Relaxed structures: Fd-3m Si(111) on P-1 Bi4O7(010)

4 cells of Si(111) on 1 of Bi4O7(010), with [1-21] along [100]; the film is strained by +2.3% and +0.3% in the plane and −0.5% along its normal. The learned potential PET-MAD placed the film on the substrate, for up to three pairs of terminations. DFT then relaxed up to 6 Å on each side of the interface, with the rest of the substrate held and the rest of the film rigid, and the same atoms of each slab alone.

The interface (32 Bi, 4 H, 56 O and 64 Si atoms), relaxed in r2SCAN+rVV10:
156
Lattice="6.7242 0 0 -0.1477 7.7999 0 0 0 67.2" pbc="T T F"
Bi 3.303 3.601 7.527
Bi 3.481 7.545 7.98
O 1.489 3.556 8.306
O 1.528 7.551 8.388
O 4.079 1.952 8.639
O 4.013 5.303 8.588
O 3.842 7.51 10.101
O 6.393 1.362 10.308
O 6.328 5.863 10.361
Bi 0.891 3.574 10.478
Bi 0.985 7.562 10.549
Bi 4.354 5.527 10.748
Bi 4.419 1.684 10.799
O 2.364 5.208 11.04
O 2.409 1.964 11.101
O 5.019 3.614 11.25
O 4.616 1.299 12.83
O 4.544 5.961 12.771
O 0.725 3.396 12.878
O 0.77 0 13.117
Bi 1.917 5.627 13.815
Bi 5.538 3.609 13.852
Bi 1.896 1.75 14.006
Bi 5.37 7.532 14.043
O -0.06 5.359 14.741
O 6.675 1.955 14.956
O 2.714 4.071 15.095
O 2.714 7.226 15.082
O 2.367 1.754 16.573
O 4.976 3.381 16.685
O 5.026 0.18 16.863
Bi 6.131 5.583 17.109
Bi 6.482 1.825 17.203
Bi 2.944 3.704 17.156
Bi 2.87 7.604 17.156
O 0.863 7.227 17.448
O 0.912 4.027 17.627
O 3.521 5.653 17.739
O 3.175 0.181 19.23
O 3.174 3.337 19.217
O 5.938 5.452 19.355
O 5.948 2.048 19.571
Bi 3.992 5.657 20.306
Bi 0.371 7.675 20.268
Bi 3.972 1.78 20.497
Bi 0.35 3.798 20.46
O 5.119 7.407 21.195
O 5.129 4.003 21.41
O 1.316 1.474 21.536
O 1.168 6.119 21.549
O 0.821 3.803 23.027
O 3.43 5.429 23.139
O 3.48 2.229 23.317
Bi 1.472 1.852 23.61
Bi 1.398 5.752 23.61
Bi 4.585 7.631 23.562
Bi 4.936 3.873 23.657
O 6.189 1.475 23.902
O 6.09 6.075 24.081
O 1.975 7.701 24.192
O 1.629 2.229 25.683
O 1.628 5.385 25.671
O 4.392 7.5 25.809
O 4.402 4.096 26.025
Bi 5.697 1.924 26.722
Bi 2.446 7.705 26.759
Bi 5.529 5.846 26.914
Bi 2.426 3.828 26.951
O 6.611 0.165 27.552
O 3.779 1.628 27.851
O 3.646 6.064 27.954
O 0.026 3.119 28.163
O 5.913 5.879 29.441
O 2.042 7.583 29.404
O 1.883 4.542 29.616
Bi 0.037 0.145 29.767
Bi 3.285 1.869 30.01
Bi -0.028 4.02 30.071
Bi 3.425 6.068 30.106
O 4.745 3.466 30.322
O 4.571 0.397 30.708
O 0.747 2.242 31.046
O -0.012 4.532 32.159
O 0.205 7.658 32.26
Bi 6.577 1.887 32.867
Bi 6.383 6.061 33.476
O 1.668 2.062 34.006
O 1.668 5.969 34.157
Si 1.885 2.072 35.618
Si 5.406 0.123 35.827
Si 1.864 5.977 35.776
Si 5.329 4.071 35.867
Si 4.176 2.078 36.341
Si 4.128 5.988 36.473
Si 0.913 0.131 36.583
Si 0.843 4 36.575
Si 4.248 2.064 38.773
Si 0.931 0.123 38.911
Si 0.856 3.997 38.908
Si 4.182 5.961 38.856
Si 3.183 0.11 39.617
Si 6.472 2.047 39.626
Si 3.108 3.99 39.616
Si 6.424 5.948 39.626
Si 3.176 0.079 41.98
Si 6.502 2.029 41.98
Si 3.102 3.979 41.98
Si 6.428 5.929 41.98
Si 5.421 0.069 42.744
Si 2.021 2.018 42.744
Si 5.347 3.968 42.744
Si 1.948 5.918 42.744
Si 5.418 0.079 45.099
Si 2.019 2.029 45.099
Si 5.344 3.979 45.099
Si 1.945 5.929 45.099
Si 0.938 0.069 45.863
Si 4.263 2.018 45.863
Si 0.864 3.968 45.863
Si 4.189 5.918 45.863
Si 0.935 0.079 48.218
Si 4.26 2.029 48.218
Si 0.861 3.979 48.218
Si 4.186 5.929 48.218
Si 3.179 0.069 48.982
Si 6.504 2.018 48.982
Si 3.105 3.968 48.982
Si 6.43 5.918 48.982
Si 3.176 0.079 51.337
Si 6.502 2.029 51.337
Si 3.102 3.979 51.337
Si 6.428 5.929 51.337
Si 5.421 0.069 52.102
Si 2.021 2.018 52.102
Si 5.347 3.968 52.102
Si 1.948 5.918 52.102
Si 5.427 0.066 54.452
Si 2.028 2.016 54.452
Si 5.353 3.966 54.452
Si 1.954 5.916 54.452
Si 0.947 0.054 55.213
Si 4.273 2.004 55.213
Si 0.874 3.954 55.213
Si 4.199 5.904 55.213
Si 0.949 0.059 57.565
Si 4.274 2.009 57.565
Si 0.875 3.959 57.565
Si 4.2 5.909 57.565
Si 3.194 0.046 58.298
Si 6.519 1.996 58.298
Si 3.12 3.946 58.298
Si 6.445 5.896 58.298
H 3.198 0.044 59.793
H 6.523 1.994 59.793
H 3.124 3.944 59.793
H 6.449 5.894 59.793

The slab of P-1 Bi4O7(010) alone (32 Bi and 56 O atoms), relaxed in r2SCAN+rVV10:
88
Lattice="6.7242 0 0 -0.1477 7.7999 0 0 0 40.32" pbc="T T F"
Bi 3.303 3.601 7.306
Bi 3.481 7.545 7.759
O 1.489 3.556 8.085
O 1.528 7.551 8.167
O 4.079 1.952 8.418
O 4.013 5.303 8.366
O 3.842 7.51 9.879
O 6.393 1.362 10.087
O 6.328 5.863 10.14
Bi 0.891 3.574 10.257
Bi 0.985 7.562 10.327
Bi 4.354 5.527 10.527
Bi 4.419 1.684 10.577
O 2.364 5.208 10.819
O 2.409 1.964 10.88
O 5.019 3.614 11.029
O 4.616 1.299 12.609
O 4.544 5.961 12.55
O 0.725 3.396 12.657
O 0.77 0 12.896
Bi 5.538 3.609 13.631
Bi 1.917 5.627 13.593
Bi 1.896 1.75 13.785
Bi 5.37 7.532 13.822
O -0.06 5.359 14.52
O 6.675 1.955 14.735
O 2.714 4.071 14.874
O 2.714 7.226 14.861
O 2.367 1.754 16.352
O 4.976 3.381 16.464
O 5.026 0.18 16.642
Bi 2.944 3.704 16.935
Bi 6.131 5.583 16.888
Bi 2.87 7.604 16.935
Bi 6.482 1.825 16.982
O 0.863 7.227 17.227
O 0.912 4.027 17.406
O 3.521 5.653 17.517
O 3.175 0.181 19.009
O 3.174 3.337 18.995
O 5.938 5.452 19.134
O 5.948 2.048 19.35
Bi 0.371 7.675 20.047
Bi 3.992 5.657 20.084
Bi 0.35 3.798 20.239
Bi 3.972 1.78 20.276
O 5.119 7.407 20.974
O 5.129 4.003 21.189
O 1.316 1.474 21.315
O 1.168 6.119 21.328
O 0.821 3.803 22.806
O 3.43 5.429 22.918
O 3.48 2.229 23.096
Bi 4.585 7.631 23.341
Bi 1.472 1.852 23.389
Bi 4.936 3.873 23.436
Bi 1.398 5.752 23.389
O 6.189 1.475 23.681
O 6.09 6.075 23.859
O 1.975 7.701 23.971
O 1.628 5.385 25.449
O 1.629 2.229 25.462
O 4.392 7.5 25.588
O 4.402 4.096 25.804
Bi 5.697 1.924 26.501
Bi 2.446 7.705 26.538
Bi 2.426 3.828 26.73
Bi 5.529 5.846 26.693
O 3.732 1.662 27.448
O 6.581 0.362 27.729
O 3.615 6.062 27.661
O 6.52 3.491 27.78
O 6.038 5.844 29.299
O 1.926 7.48 29.418
O 1.967 4.276 29.504
Bi -0.081 7.767 29.748
Bi -0.018 3.936 29.795
Bi 3.372 1.899 29.992
Bi 3.433 5.89 30.044
O 4.825 0.313 30.248
O 4.747 3.575 30.206
O 0.501 1.947 30.431
O 0.339 4.169 31.946
O 0.271 7.488 31.889
O 2.811 1.904 32.155
O 2.826 5.908 32.189
Bi 0.854 1.919 32.545
Bi 1.036 5.86 33.019

The strained slab of Fd-3m Si(111) alone (4 H and 64 Si atoms), relaxed in r2SCAN+rVV10:
68
Lattice="6.7242 0 0 -0.1477 7.7999 0 0 0 38.4" pbc="T T F"
Si 5.424 0.071 7.264
Si 2.023 2.021 7.264
Si 5.348 3.97 7.264
Si 1.951 5.92 7.264
Si 0.945 0.058 7.841
Si 4.268 2.008 7.841
Si 0.869 3.958 7.841
Si 4.196 5.908 7.841
Si 0.943 0.038 10.221
Si 4.267 1.988 10.22
Si 0.868 3.937 10.22
Si 4.195 5.887 10.221
Si 3.187 0.024 10.976
Si 6.51 1.974 10.976
Si 3.111 3.925 10.976
Si 6.438 5.875 10.976
Si 3.196 0.027 13.343
Si 6.521 1.977 13.343
Si 3.122 3.926 13.343
Si 6.447 5.877 13.343
Si 5.44 0.016 14.107
Si 2.041 1.966 14.107
Si 5.366 3.916 14.107
Si 1.967 5.866 14.107
Si 5.437 0.027 16.462
Si 2.038 1.977 16.462
Si 5.363 3.926 16.462
Si 1.964 5.877 16.462
Si 0.957 0.016 17.226
Si 4.282 1.966 17.226
Si 0.883 3.916 17.226
Si 4.208 5.866 17.226
Si 0.954 0.027 19.581
Si 4.279 1.977 19.581
Si 0.88 3.926 19.581
Si 4.205 5.877 19.581
Si 3.198 0.016 20.346
Si 6.524 1.966 20.346
Si 3.124 3.916 20.346
Si 6.45 5.866 20.346
Si 3.196 0.027 22.7
Si 6.521 1.977 22.7
Si 3.122 3.926 22.7
Si 6.447 5.877 22.7
Si 5.44 0.016 23.465
Si 2.041 1.966 23.465
Si 5.366 3.916 23.465
Si 1.967 5.866 23.465
Si 5.446 0.013 25.815
Si 2.047 1.963 25.815
Si 5.372 3.913 25.815
Si 1.973 5.863 25.815
Si 0.967 0.001 26.576
Si 4.292 1.951 26.576
Si 0.893 3.901 26.576
Si 4.218 5.851 26.576
Si 0.968 0.006 28.928
Si 4.293 1.956 28.928
Si 0.894 3.906 28.928
Si 4.219 5.856 28.928
Si 6.538 1.944 29.661
Si 3.14 3.894 29.661
Si 6.465 5.844 29.661
Si 3.066 7.794 29.661
H 6.542 1.941 31.156
H 3.143 3.891 31.156
H 6.469 5.841 31.156
H 3.07 7.791 31.156
